Relaxed structures from a DFT study of an adatom of O on free-standing monolayer h-BN

They can include metastable forms and reference structures, such as a clean host or a free molecule. Learned potentials proposed many of the starting structures, and made any amorphous part.

A slab (B81N81O, charge -2), relaxed in HSE06:
163
Lattice="22.4557 0 0 -11.2278 19.4472 0 0 0 16" pbc="T T F"
B -2.493 8.641 6.741
B 0 8.641 6.738
B 2.493 8.641 6.741
N -4.989 10.084 6.733
N -2.494 10.085 6.708
N 0 10.086 6.699
N 2.494 10.085 6.707
N 4.989 10.084 6.732
B -3.742 10.804 6.715
B -1.247 10.804 6.694
B 1.247 10.803 6.693
B 3.742 10.804 6.714
N -3.741 12.244 6.708
N -1.247 12.245 6.679
N 1.247 12.245 6.678
N 3.741 12.244 6.707
B -4.991 12.967 6.743
B -2.495 12.965 6.694
B 0 12.965 6.677
B 2.495 12.965 6.693
B 4.99 12.967 6.741
N -2.493 14.404 6.7
N 0 14.405 6.678
N 2.493 14.404 6.699
B -3.744 15.126 6.739
B -1.248 15.125 6.694
B 1.248 15.125 6.693
B 3.744 15.126 6.737
N -1.247 16.565 6.708
N 1.246 16.565 6.708
B -2.498 17.285 6.742
B 0 17.285 6.715
B 2.498 17.285 6.741
N 0 18.725 6.733
N 7.484 1.438 6.823
N 9.98 1.439 6.767
N 12.476 1.439 6.766
N 14.972 1.438 6.822
B 8.726 2.157 6.794
B 11.228 2.158 6.768
B 13.73 2.157 6.793
N 8.731 3.6 6.794
N 11.228 3.6 6.773
N 13.724 3.6 6.794
B 7.476 4.316 6.815
B 9.977 4.319 6.78
B 12.478 4.319 6.78
B 14.979 4.316 6.814
N -2.494 5.767 6.847
N 2.494 5.767 6.848
N 4.988 5.762 6.823
N 7.483 5.761 6.794
N 9.98 5.762 6.777
N 12.476 5.762 6.776
N 14.972 5.761 6.794
N 17.468 5.762 6.822
B -3.736 6.478 6.81
B -1.245 6.478 6.822
B 1.245 6.478 6.823
B 3.736 6.478 6.811
B 6.231 6.479 6.794
B 8.729 6.481 6.78
B 11.228 6.482 6.775
B 13.727 6.481 6.78
B 16.225 6.479 6.794
N -3.742 7.925 6.761
N -1.247 7.927 6.758
N 1.247 7.927 6.758
N 3.741 7.925 6.761
N 6.236 7.923 6.766
N 8.732 7.923 6.773
N 11.228 7.924 6.777
N 13.724 7.923 6.773
N 16.219 7.923 6.766
B -4.987 8.642 6.753
B 4.987 8.642 6.752
B 7.483 8.645 6.767
B 9.979 8.647 6.78
B 12.476 8.647 6.78
B 14.973 8.645 6.768
N 7.484 10.085 6.766
N 9.98 10.086 6.794
N 12.476 10.086 6.794
N 14.971 10.085 6.767
B -6.237 10.807 6.753
B 6.237 10.807 6.752
B 8.733 10.812 6.794
B 11.228 10.814 6.815
B 13.723 10.812 6.794
N -6.235 12.244 6.762
N 6.235 12.244 6.761
N 8.732 12.247 6.823
N 13.724 12.247 6.824
B -7.486 12.973 6.812
B 7.486 12.973 6.811
N -7.481 14.404 6.849
N -4.986 14.403 6.76
N 4.986 14.403 6.758
N 7.48 14.404 6.848
B -6.24 15.13 6.825
B 6.239 15.13 6.823
N -3.739 16.564 6.76
N 3.739 16.564 6.758
B -4.995 17.286 6.825
B 4.995 17.286 6.823
N -4.986 18.724 6.849
N -2.494 18.725 6.762
N 2.494 18.725 6.761
N 4.986 18.724 6.847
B -3.75 19.443 6.812
B -1.25 19.445 6.753
B 1.25 19.445 6.752
B 3.75 19.443 6.81
N 4.99 1.438 6.946
N 17.466 1.438 6.944
B 6.223 2.153 6.877
B 16.233 2.153 6.875
N 3.74 3.602 6.946
N 6.235 3.6 6.857
N 16.22 3.6 6.856
N 18.715 3.602 6.944
B -2.482 4.313 6.934
B 2.482 4.313 6.935
B 4.976 4.313 6.877
B 17.48 4.312 6.875
N 0 5.77 6.861
N 11.228 12.247 6.857
B 9.981 12.982 6.876
B 12.475 12.982 6.877
N 9.979 14.407 6.946
N 12.477 14.407 6.946
B -8.734 15.141 6.937
B 8.734 15.141 6.936
N -6.231 16.562 6.863
N 6.231 16.562 6.861
B -6.251 19.44 6.937
B 6.251 19.44 6.934
B 3.716 2.146 7.02
B 18.739 2.146 7.018
N -1.248 3.612 7.004
N 1.248 3.612 7.005
B 0 4.314 6.963
B 11.228 15.156 7.02
N -8.724 16.56 7.007
N 8.724 16.56 7.005
B -7.492 17.29 6.966
B 7.492 17.29 6.964
N -7.475 18.722 7.007
N 7.475 18.722 7.004
N 2.497 1.442 7.147
N 19.959 1.442 7.144
N 11.228 16.564 7.147
B -1.215 2.145 7.171
B 1.215 2.145 7.173
B -9.977 17.322 7.175
B 9.977 17.322 7.173
B -8.762 19.427 7.175
B 8.762 19.427 7.172
N 0 1.473 7.314
N -9.952 18.71 7.316
N 9.952 18.711 7.313
B 0 0 7.996
O -0.001 0 9.323

A slab (B81N81O, charge +1, net moment 1 μB), relaxed in HSE06:
163
Lattice="22.4557 0 0 -11.2278 19.4472 0 0 0 16" pbc="T T F"
N 2.543 5.828 6.7
N 0.036 5.862 6.7
B 1.304 6.569 6.678
B 0.128 4.489 6.847
B 3.791 6.533 6.838
N 1.272 7.986 6.755
B 2.526 8.696 6.836
N 1.319 3.727 6.853
B 2.573 4.407 6.85
N 3.771 7.965 6.85
B 0.01 8.682 6.891
N 2.504 10.122 6.949
N 5.008 5.779 7.001
B -1.227 6.514 6.962
N -1.238 7.94 6.978
B 5.02 8.669 6.977
N -0.002 10.111 6.994
N 5.003 10.103 7.044
B 1.249 10.836 7.019
B 3.754 10.83 7.047
N 3.732 3.631 7.135
B 6.261 6.493 7.092
N 6.258 7.931 7.055
B -2.486 8.653 7.148
B -1.253 10.826 7.128
N 1.236 12.268 7.146
B 4.998 4.343 7.151
N -2.417 5.709 7.241
N 7.496 5.764 7.231
N 8.752 7.914 7.234
B 7.508 8.642 7.154
N -2.494 10.09 7.183
N 7.499 10.079 7.183
B 6.251 10.807 7.155
N -1.262 12.263 7.22
N 3.738 12.26 7.168
B -0.015 12.987 7.236
B 2.487 12.981 7.22
N 6.22 3.618 7.332
N -0.997 3.674 7.315
B 7.485 4.328 7.337
B -3.687 6.449 7.347
B 8.751 6.476 7.28
N -3.706 7.892 7.278
B 10.002 8.627 7.301
N 9.997 10.066 7.313
B -3.743 10.811 7.295
B 8.747 10.788 7.28
N 6.236 12.24 7.252
N -3.754 12.254 7.345
B -2.512 12.984 7.325
B 4.986 12.964 7.275
B 3.631 2.211 7.427
B 1.143 2.456 7.442
N 9.997 5.753 7.383
B 11.253 6.466 7.41
N 11.252 7.904 7.365
N 13.756 7.896 7.438
N 16.258 7.888 7.427
B -4.961 8.622 7.355
B 12.502 8.62 7.401
B 15.001 8.617 7.43
N -4.975 10.067 7.352
N 12.495 10.061 7.403
N 14.991 10.06 7.425
B -6.226 10.793 7.408
B 11.244 10.781 7.384
B 13.739 10.783 7.434
N -6.239 12.239 7.443
N 8.736 12.224 7.356
N 11.235 12.22 7.444
B 7.483 12.94 7.367
B -5.003 12.977 7.429
N -2.524 14.425 7.412
N -0.023 14.422 7.356
N 2.477 14.414 7.359
N 4.974 14.395 7.419
B -1.275 15.144 7.429
B 1.227 15.137 7.414
N 4.884 1.486 7.537
N 7.429 1.464 7.545
B 6.176 2.184 7.471
B 8.702 2.169 7.531
N 8.726 3.607 7.452
N 11.24 3.597 7.549
B -2.402 4.28 7.47
B 9.988 4.316 7.461
N 12.506 5.744 7.487
N 15.021 5.733 7.544
N 17.541 5.713 7.508
B 16.27 6.447 7.494
B 13.76 6.457 7.489
N 13.729 12.226 7.476
B 9.982 12.933 7.46
B 12.478 12.94 7.51
B 14.967 12.959 7.497
N -5.02 14.424 7.496
N 7.468 14.37 7.509
B -3.775 15.148 7.491
B 3.726 15.122 7.459
B 6.219 15.092 7.548
N -1.282 16.584 7.518
N 1.224 16.574 7.53
B 4.899 0.042 7.643
B 7.427 0.023 7.591
B 9.947 0.011 7.602
N 2.281 1.546 7.64
N 9.957 1.451 7.59
B 11.222 2.159 7.602
N 13.76 3.588 7.637
B 12.501 4.307 7.558
B 15.021 4.296 7.634
N -7.503 14.406 7.569
N 9.971 14.366 7.598
N 12.468 14.38 7.617
B -6.27 15.147 7.573
B 8.712 15.063 7.647
N -6.295 16.601 7.644
N -3.791 16.593 7.558
N 3.723 16.558 7.6
B -5.044 17.318 7.614
B -2.536 17.307 7.56
B -0.028 17.297 7.556
B 2.475 17.284 7.608
N -2.543 18.749 7.594
N -0.026 18.737 7.614
N -5.069 18.766 7.624
B 12.46 0 7.656
N 12.478 1.441 7.661
B 13.74 2.149 7.691
N -0.43 2.546 7.75
N 16.292 3.574 7.722
B 17.552 4.276 7.662
B 11.216 15.077 7.707
B 13.704 15.116 7.65
N 6.209 16.523 7.723
B -7.548 17.323 7.738
B 4.969 17.26 7.726
N 2.484 18.725 7.684
N 14.997 1.429 7.769
B 16.258 2.133 7.816
N 18.852 3.538 7.76
N -8.772 16.564 7.768
N 4.981 18.703 7.835
N -7.601 18.793 7.76
B 3.737 19.433 7.766
B 2.359 0.06 7.903
N 8.693 16.483 7.858
N 11.203 16.504 7.923
B 7.449 17.205 7.905
N 17.513 1.408 7.968
B 9.932 17.159 8.048
B 12.44 17.245 7.962
B 6.226 19.401 7.987
B 18.781 2.094 8.057
N 7.443 18.637 8.113
N -10.04 18.689 8.209
N 9.907 18.543 8.405
B 8.669 19.288 8.385
N 19.948 1.308 8.464
B 21.32 1.634 8.618
B 11.157 19.176 8.679
O -0.192 0.947 9.322

A slab (B81N81O, net moment 2 μB), relaxed in HSE06:
163
Lattice="22.4557 0 0 -11.2278 19.4472 0 0 0 16" pbc="T T F"
N -2.495 10.084 6.948
N 0 10.084 6.939
N 2.495 10.084 6.939
N 4.99 10.084 6.947
B -3.743 10.804 6.95
B -1.248 10.804 6.937
B 1.247 10.804 6.933
B 3.743 10.804 6.94
N -3.743 12.245 6.945
N -1.248 12.245 6.927
N 1.247 12.245 6.924
N 3.743 12.245 6.939
B -2.495 12.965 6.936
B 0 12.965 6.924
B 2.495 12.965 6.932
N -2.496 14.406 6.939
N 0 14.406 6.925
N 2.495 14.405 6.938
B -1.247 15.126 6.934
B 1.248 15.126 6.935
N -1.248 16.566 6.942
N 1.247 16.566 6.944
B 0.001 17.287 6.946
B 7.489 0.001 6.997
B 9.982 0.001 6.963
B 12.476 0 6.969
B 14.97 0 7.013
N 7.487 1.441 7
N 9.981 1.441 6.967
N 12.476 1.441 6.975
N 14.97 1.441 7.021
B 6.241 2.163 7.03
B 8.735 2.162 6.98
B 11.229 2.161 6.969
B 13.724 2.161 6.996
N 6.239 3.602 7.016
N 8.734 3.602 6.976
N 11.228 3.601 6.969
N 13.723 3.601 6.993
N 16.217 3.602 7.046
B 4.991 4.323 7.029
B 7.487 4.322 6.987
B 9.981 4.322 6.968
B 12.476 4.321 6.976
B 14.971 4.321 7.011
N -2.496 5.764 7.04
N 0 5.764 7.038
N 2.496 5.763 7.02
N 4.991 5.763 6.997
N 7.486 5.762 6.973
N 9.981 5.762 6.963
N 12.476 5.762 6.971
N 14.971 5.762 6.995
N 17.465 5.762 7.024
B -3.743 6.483 7.016
B -1.248 6.483 7.019
B 1.247 6.483 7.01
B 3.743 6.483 6.993
B 6.238 6.483 6.975
B 8.733 6.482 6.964
B 11.229 6.482 6.965
B 13.724 6.482 6.978
B 16.218 6.482 6.999
N -3.743 7.923 6.983
N -1.248 7.924 6.98
N 1.248 7.923 6.973
N 3.743 7.923 6.965
N 6.238 7.923 6.96
N 8.733 7.923 6.96
N 11.228 7.923 6.965
N 13.723 7.922 6.972
N 16.218 7.923 6.979
B -4.99 8.643 6.973
B -2.495 8.643 6.97
B 0 8.643 6.963
B 2.495 8.643 6.958
B 4.99 8.643 6.956
B 7.485 8.643 6.959
B 9.981 8.643 6.965
B 12.476 8.642 6.971
B 14.971 8.642 6.973
N -4.99 10.083 6.96
N 7.485 10.084 6.961
N 9.98 10.083 6.976
N 12.476 10.083 6.98
N 14.971 10.083 6.972
B -6.237 10.802 6.968
B 6.238 10.804 6.957
B 8.733 10.803 6.977
B 11.228 10.802 6.991
B 13.723 10.802 6.984
N -6.237 12.243 6.974
N 6.238 12.244 6.966
N 8.733 12.244 6.999
N 11.228 12.243 7.02
N 13.723 12.243 7.004
B -7.484 12.961 7.001
B -4.99 12.964 6.964
B 4.99 12.965 6.958
B 7.485 12.964 6.995
B 9.98 12.963 7.031
B 12.475 12.961 7.034
N -7.484 14.402 7.025
N -4.991 14.405 6.975
N 4.99 14.405 6.972
N 7.485 14.404 7.021
B -6.237 15.123 7.012
B -3.742 15.125 6.962
B 3.743 15.126 6.962
B 6.237 15.126 7.01
N -6.238 16.566 7.036
N -3.743 16.567 6.973
N 3.742 16.566 6.978
N 6.236 16.566 7.038
B -4.988 17.287 7.01
B -2.494 17.287 6.961
B 2.495 17.287 6.967
B 4.989 17.287 7.018
N -4.987 18.727 7.023
N -2.494 18.727 6.97
N 0 18.727 6.955
N 2.495 18.727 6.98
N 4.988 18.727 7.039
B 4.999 0.003 7.071
B 17.463 0.001 7.093
N 4.993 1.442 7.077
N 17.464 1.441 7.108
B 3.746 2.165 7.122
B 16.218 2.161 7.058
N -1.25 3.607 7.13
N 1.249 3.605 7.113
N 3.745 3.603 7.076
N 18.712 3.603 7.108
B -2.497 4.324 7.093
B -0.001 4.324 7.095
B 2.495 4.324 7.069
B 17.466 4.321 7.059
N 9.98 14.403 7.078
N 12.476 14.402 7.08
B 8.731 15.124 7.071
B 11.226 15.121 7.123
B 13.725 15.116 7.073
N -8.73 16.559 7.117
N 8.73 16.563 7.115
B -7.481 17.284 7.092
B 7.483 17.287 7.096
N -7.478 18.728 7.117
N 7.48 18.726 7.132
B 2.52 0.011 7.208
N 2.501 1.443 7.208
N 19.956 1.443 7.242
B -1.248 2.168 7.23
B 1.24 2.168 7.211
B 18.714 2.161 7.155
N 11.229 16.56 7.208
B 9.971 17.289 7.213
B 12.478 17.259 7.209
B 8.726 19.445 7.232
N 0 1.466 7.298
N -9.961 18.716 7.262
N 9.959 18.715 7.3
B 22.443 0.009 7.599
O -10.989 19.3 9.076

A slab (B81N81O, charge -1, net moment 1 μB), relaxed in HSE06:
163
Lattice="22.4557 0 0 -11.2278 19.4472 0 0 0 16" pbc="T T F"
N 19.932 1.458 7.047
B 18.704 2.166 7.344
N 17.459 1.445 7.5
N 16.213 3.604 7.523
N 18.706 3.606 7.5
B 17.469 4.318 7.548
N -8.72 16.558 7.53
N -6.226 16.56 7.543
B -9.973 17.285 7.549
B -7.478 17.283 7.534
N -9.958 18.715 7.537
N -7.471 18.72 7.548
N 2.498 1.432 7.632
N 4.992 1.436 7.631
N 7.487 1.439 7.638
N 14.969 1.444 7.635
B 13.726 2.161 7.632
B 16.223 2.159 7.552
N 11.225 3.602 7.646
N 13.719 3.603 7.601
B 12.475 4.322 7.624
B 14.972 4.321 7.571
N 12.471 5.764 7.625
N 14.967 5.764 7.591
N 17.462 5.763 7.625
B 13.722 6.483 7.612
B 16.219 6.48 7.616
N 13.72 7.925 7.62
N 16.217 7.923 7.634
B 12.473 8.646 7.639
B 14.971 8.643 7.621
N 12.474 10.087 7.635
N 14.971 10.084 7.613
B -6.234 10.801 7.621
B 13.724 10.806 7.612
N -6.232 12.241 7.597
N 13.725 12.244 7.593
B -7.481 12.963 7.577
B -4.984 12.96 7.615
B 12.476 12.97 7.612
N -7.477 14.4 7.551
N -4.981 14.4 7.589
N 12.48 14.406 7.59
B -8.727 15.124 7.553
B -6.23 15.122 7.556
B -3.735 15.121 7.62
B 11.231 15.139 7.634
N -3.733 16.562 7.603
N 11.237 16.568 7.605
B -4.983 17.283 7.572
B -2.488 17.284 7.639
N -4.981 18.723 7.583
N -2.489 18.724 7.634
N 10.004 18.73 7.644
B -11.214 19.44 7.597
B -8.727 19.442 7.565
B -6.233 19.443 7.584
B -3.738 19.445 7.616
B 9.985 -0.001 7.658
B 12.482 0.001 7.692
B 14.983 0.004 7.705
B 17.493 0.013 7.726
N 0.009 1.42 7.652
N 9.981 1.44 7.653
N 12.475 1.441 7.66
B 1.222 2.137 7.703
B 3.733 2.152 7.671
B 6.234 2.157 7.657
B 8.732 2.159 7.654
B 11.229 2.161 7.653
N 6.233 3.599 7.704
N 8.73 3.601 7.674
B 7.478 4.319 7.706
B 9.977 4.322 7.666
B 19.963 4.291 7.729
N 7.48 5.762 7.74
N 9.976 5.764 7.679
B 8.727 6.483 7.719
B 11.225 6.484 7.656
B 18.716 6.47 7.696
N -3.743 7.917 7.713
N 8.729 7.925 7.739
N 11.224 7.926 7.663
B -4.987 8.637 7.667
B 9.977 8.648 7.704
N -4.987 10.08 7.659
N 9.978 10.089 7.711
B -3.738 10.798 7.693
B 11.226 10.811 7.668
N -3.737 12.24 7.667
N 11.228 12.25 7.66
B -2.489 12.96 7.702
B 9.981 12.98 7.714
N -2.488 14.401 7.675
N 9.983 14.416 7.711
B -1.241 15.123 7.711
N -1.241 16.564 7.687
B 0.007 17.286 7.715
B 9.988 17.32 7.683
N 0.005 18.726 7.688
N 2.5 18.73 7.728
N 1.234 3.584 7.833
N 3.735 3.594 7.75
B 2.472 4.302 7.822
B 4.977 4.314 7.754
N -2.501 5.749 7.761
N 4.983 5.757 7.806
B -1.256 6.462 7.842
B 6.229 6.479 7.789
N -1.252 7.913 7.837
N 6.233 7.922 7.818
B -2.495 8.633 7.77
B 7.48 8.646 7.788
N -2.493 10.078 7.754
N 0 10.078 7.846
N 7.484 10.088 7.805
B -1.246 10.798 7.791
B 6.237 10.811 7.847
B 8.731 10.813 7.763
N -1.244 12.241 7.766
N 1.25 12.243 7.844
N 8.733 12.253 7.773
B 0.004 12.962 7.796
B 7.488 12.982 7.828
N 0.005 14.404 7.771
N 2.5 14.409 7.845
N 7.491 14.42 7.846
B 1.254 15.127 7.798
B 8.739 15.155 7.791
N 1.253 16.567 7.768
N 3.75 16.574 7.837
N 8.741 16.586 7.809
B 2.504 17.291 7.78
B 5.004 17.303 7.838
N 4.999 18.739 7.762
B 20.014 0.142 7.86
B 21.111 2.043 7.866
N -1.281 3.56 7.918
B -0.039 4.274 7.897
N -0.016 5.738 7.894
N 2.485 5.75 7.873
B 1.229 6.459 7.891
B 3.729 6.471 7.855
N 1.24 7.91 7.892
N 3.737 7.917 7.877
B -0.005 8.631 7.864
B 2.487 8.633 7.889
B 4.984 8.641 7.857
N 2.493 10.079 7.887
N 4.989 10.085 7.871
B 1.247 10.8 7.862
B 3.741 10.805 7.883
N 3.746 12.248 7.881
N 6.24 12.252 7.859
B 2.499 12.968 7.86
B 4.995 12.977 7.877
N 4.998 14.418 7.879
B 3.751 15.136 7.859
B 6.25 15.153 7.873
N 6.252 16.591 7.879
B 7.508 17.344 7.881
N 7.505 18.776 7.909
O 20.339 1.219 8.953

A slab (B81N81O, charge -1, net moment 1 μB), relaxed in HSE06:
163
Lattice="22.4557 0 0 -11.2278 19.4472 0 0 0 16" pbc="T T F"
N -4.986 10.082 6.848
N -2.492 10.083 6.834
N 0.003 10.083 6.834
N 2.498 10.083 6.846
B -3.739 10.802 6.836
B -1.244 10.802 6.827
B 1.25 10.802 6.833
N -3.739 12.243 6.83
N -1.244 12.243 6.816
N 1.25 12.243 6.822
N 3.745 12.243 6.846
B -4.987 12.964 6.849
B -2.492 12.963 6.822
B 0.003 12.963 6.817
B 2.498 12.963 6.833
N -2.491 14.403 6.823
N 0.003 14.403 6.816
N 2.497 14.403 6.834
B -3.74 15.124 6.845
B -1.245 15.124 6.822
B 1.251 15.124 6.827
N -1.244 16.564 6.83
N 1.25 16.564 6.834
B -2.493 17.284 6.85
B 0.003 17.284 6.836
N 0.003 18.724 6.848
N 7.487 1.438 6.911
N 9.983 1.438 6.872
N 12.479 1.438 6.871
N 14.974 1.438 6.908
B 8.732 2.157 6.893
B 11.231 2.158 6.873
B 13.73 2.157 6.889
B 16.229 2.155 6.945
N 6.239 3.599 6.945
N 8.735 3.599 6.897
N 11.231 3.599 6.879
N 13.727 3.599 6.89
N 16.222 3.599 6.933
B 7.484 4.317 6.915
B 9.982 4.318 6.887
B 12.48 4.318 6.883
B 14.978 4.317 6.904
B 17.476 4.315 6.945
N -2.491 5.762 6.926
N 0.003 5.764 6.94
N 2.497 5.762 6.939
N 4.992 5.76 6.925
N 7.487 5.76 6.904
N 9.983 5.76 6.887
N 12.479 5.76 6.882
N 14.974 5.76 6.89
N 17.47 5.76 6.908
B -3.736 6.478 6.9
B -1.243 6.478 6.911
B 1.249 6.478 6.918
B 3.742 6.478 6.916
B 6.237 6.479 6.905
B 8.734 6.48 6.893
B 11.231 6.481 6.885
B 13.728 6.48 6.883
B 16.225 6.478 6.889
N -3.739 7.922 6.868
N -1.244 7.923 6.869
N 1.25 7.923 6.876
N 3.745 7.922 6.884
N 6.24 7.921 6.888
N 8.735 7.921 6.89
N 11.231 7.922 6.887
N 13.726 7.921 6.879
N 16.222 7.921 6.871
B -4.985 8.641 6.861
B -2.491 8.64 6.856
B 0.003 8.64 6.859
B 2.497 8.64 6.868
B 4.991 8.641 6.879
B 7.487 8.642 6.888
B 9.983 8.644 6.893
B 12.479 8.643 6.887
B 14.975 8.642 6.873
N 4.993 10.082 6.866
N 7.488 10.083 6.888
N 9.983 10.083 6.904
N 12.478 10.083 6.897
N 14.974 10.083 6.872
B -6.234 10.804 6.86
B 3.745 10.802 6.852
B 6.24 10.804 6.879
B 8.736 10.807 6.905
B 11.231 10.808 6.915
B 13.726 10.806 6.892
N -6.234 12.242 6.864
N 6.24 12.243 6.884
N 8.735 12.244 6.925
N 11.231 12.244 6.945
N 13.726 12.244 6.911
B -7.482 12.967 6.897
B 4.994 12.965 6.868
B 7.489 12.968 6.916
N -7.48 14.402 6.919
N -4.985 14.403 6.858
N 4.992 14.403 6.876
N 7.487 14.404 6.939
B -6.236 15.126 6.898
B 3.747 15.124 6.859
B 6.242 15.127 6.918
N -6.231 16.562 6.921
N -3.738 16.563 6.858
N 3.744 16.563 6.87
N 6.237 16.563 6.94
B -4.99 17.285 6.898
B 2.5 17.284 6.856
B 4.996 17.284 6.912
N -4.985 18.724 6.919
N -2.491 18.724 6.864
N 2.498 18.724 6.868
N 4.992 18.724 6.926
B -3.743 19.444 6.898
B -1.245 19.444 6.861
B 1.252 19.444 6.862
B 3.75 19.444 6.9
N 4.992 1.438 7.001
N 17.469 1.438 6.996
B 6.233 2.155 6.952
N -1.245 3.605 7.037
N 1.25 3.604 7.047
N 3.744 3.6 7.011
N 18.717 3.6 6.996
B -2.485 4.314 6.986
B 0.003 4.315 7.011
B 2.49 4.314 6.999
B 4.985 4.315 6.961
B 9.984 12.972 6.961
B 12.478 12.972 6.952
N 9.983 14.405 7.012
N 12.479 14.405 7.001
B -8.73 15.13 6.982
B 8.737 15.133 7
N -8.724 16.56 7.026
N 8.732 16.563 7.047
B -7.485 17.287 6.993
B 7.492 17.287 7.011
N -7.476 18.723 7.026
N 7.484 18.723 7.037
B -6.24 19.443 6.982
B 6.249 19.442 6.986
B 3.731 2.151 7.063
B 18.73 2.151 7.052
B 11.23 15.141 7.063
N 2.499 1.44 7.167
N 19.961 1.44 7.159
B -1.226 2.151 7.169
B 1.229 2.15 7.182
N 11.23 16.563 7.167
B -9.974 17.297 7.165
B 9.98 17.308 7.182
B -8.738 19.436 7.165
B 8.752 19.434 7.169
N -0.001 1.461 7.295
N -9.95 18.709 7.261
N 9.962 18.718 7.296
B -11.209 19.437 7.748
O -11.011 19.323 9.184

A slab (B81N81O), relaxed in HSE06:
163
Lattice="22.4557 0 0 -11.2278 19.4472 0 0 0 16" pbc="T T F"
N 2.535 5.829 6.708
N 0.028 5.867 6.663
B 1.285 6.56 6.67
N 1.267 7.988 6.749
B 0.088 4.472 6.846
B 3.776 6.527 6.846
B 2.516 8.692 6.84
N 1.306 3.733 6.865
B 2.548 4.401 6.869
B -1.228 6.507 6.919
N -1.241 7.948 6.947
N 3.766 7.964 6.857
B 0.005 8.68 6.878
N 5.001 5.778 7.007
B 5.012 8.666 6.983
N -0.003 10.116 6.988
N 2.501 10.123 6.953
N 5 10.102 7.048
B 1.246 10.835 7.021
N 3.723 3.632 7.148
B 6.251 6.489 7.092
N 6.254 7.93 7.058
B -2.483 8.65 7.122
B -1.253 10.826 7.121
B 3.75 10.828 7.051
N 1.236 12.269 7.149
N -1.013 3.674 7.249
B 4.983 4.338 7.155
N -2.416 5.708 7.187
N 7.492 5.763 7.224
N -3.704 7.891 7.249
N 8.75 7.913 7.229
B 7.503 8.639 7.152
N -2.494 10.094 7.169
N 7.496 10.078 7.179
B 6.247 10.805 7.154
N 6.234 12.239 7.244
N -1.262 12.266 7.219
N 3.737 12.26 7.169
B -0.015 12.987 7.235
B 2.485 12.982 7.218
N 6.216 3.617 7.324
B 7.477 4.325 7.324
B -3.672 6.436 7.309
B 8.747 6.474 7.271
B -4.954 8.616 7.335
B 10.001 8.625 7.293
N -4.973 10.067 7.337
N 9.996 10.065 7.302
B -3.74 10.81 7.283
B 8.745 10.788 7.27
N 8.735 12.224 7.338
N -3.753 12.255 7.338
B 7.482 12.943 7.345
B -2.511 12.984 7.32
B 4.985 12.965 7.266
N -0.023 14.424 7.348
N 2.477 14.416 7.347
B 3.611 2.207 7.431
N 8.724 3.606 7.431
B -2.354 4.249 7.416
B 9.987 4.314 7.441
N 9.996 5.752 7.369
B 11.253 6.463 7.397
N 11.252 7.903 7.356
N 13.757 7.895 7.427
N 16.261 7.887 7.41
B 12.504 8.618 7.389
B 15.007 8.613 7.417
N 12.496 10.06 7.389
N 14.993 10.059 7.41
B -6.222 10.79 7.394
B 11.244 10.781 7.369
B 13.742 10.782 7.419
N -6.237 12.238 7.43
N 11.235 12.22 7.422
B 9.982 12.936 7.431
B -5.002 12.977 7.418
N -2.522 14.426 7.403
N 4.973 14.397 7.394
B -1.274 15.145 7.417
B 1.227 15.138 7.401
B 3.727 15.125 7.435
N 4.883 1.484 7.525
N 7.429 1.463 7.523
B 6.167 2.182 7.457
B 8.699 2.168 7.507
B 1.089 2.453 7.452
N 11.24 3.597 7.526
B 12.505 4.305 7.539
N 12.507 5.744 7.473
N 15.024 5.732 7.531
N 17.545 5.712 7.482
B 16.282 6.441 7.476
B 13.766 6.454 7.477
N 13.73 12.225 7.457
B 12.479 12.942 7.483
B 14.969 12.959 7.478
N -7.501 14.406 7.542
N -5.018 14.424 7.48
N 7.467 14.373 7.466
N 9.971 14.368 7.547
B -6.268 15.149 7.549
B -3.773 15.149 7.475
B 6.22 15.099 7.505
N -3.788 16.593 7.535
N -1.281 16.585 7.498
N 1.224 16.576 7.507
B -2.535 17.308 7.536
B -0.027 17.298 7.533
B 4.897 0.043 7.619
B 7.426 0.023 7.566
B 9.948 0.011 7.576
B 12.462 0.001 7.63
N 12.478 1.441 7.636
N 2.284 1.542 7.633
N 9.957 1.451 7.564
B 11.223 2.159 7.577
N 13.762 3.588 7.62
B 15.031 4.293 7.621
B 17.575 4.269 7.645
N 12.469 14.381 7.577
B 8.713 15.073 7.586
B 13.705 15.12 7.61
N -6.292 16.6 7.613
N 3.723 16.56 7.566
B -5.043 17.319 7.587
B 2.477 17.287 7.579
N -2.542 18.749 7.567
N -0.025 18.738 7.588
N -5.065 18.764 7.597
N 14.998 1.43 7.748
B 13.744 2.149 7.67
N -0.388 2.472 7.71
N 18.856 3.539 7.741
N 16.296 3.575 7.711
B 11.216 15.085 7.65
N 6.21 16.529 7.664
N -8.769 16.564 7.716
B -7.548 17.328 7.698
B 4.972 17.267 7.681
N 2.484 18.726 7.656
N -7.595 18.79 7.727
B 3.74 19.436 7.737
B 16.268 2.135 7.801
N 8.694 16.491 7.77
N 11.204 16.509 7.845
B 7.454 17.221 7.829
N 4.981 18.706 7.795
B 2.357 0.073 7.867
B 12.441 17.256 7.898
B 6.232 19.41 7.945
N 17.514 1.41 7.951
B 18.798 2.103 8.048
B 9.934 17.177 7.953
N 7.446 18.645 8.043
N -10.037 18.687 8.155
N 9.907 18.553 8.301
B 8.675 19.313 8.315
N 19.952 1.312 8.456
B 21.362 1.631 8.571
B 11.155 19.182 8.625
O -0.199 0.895 9.337
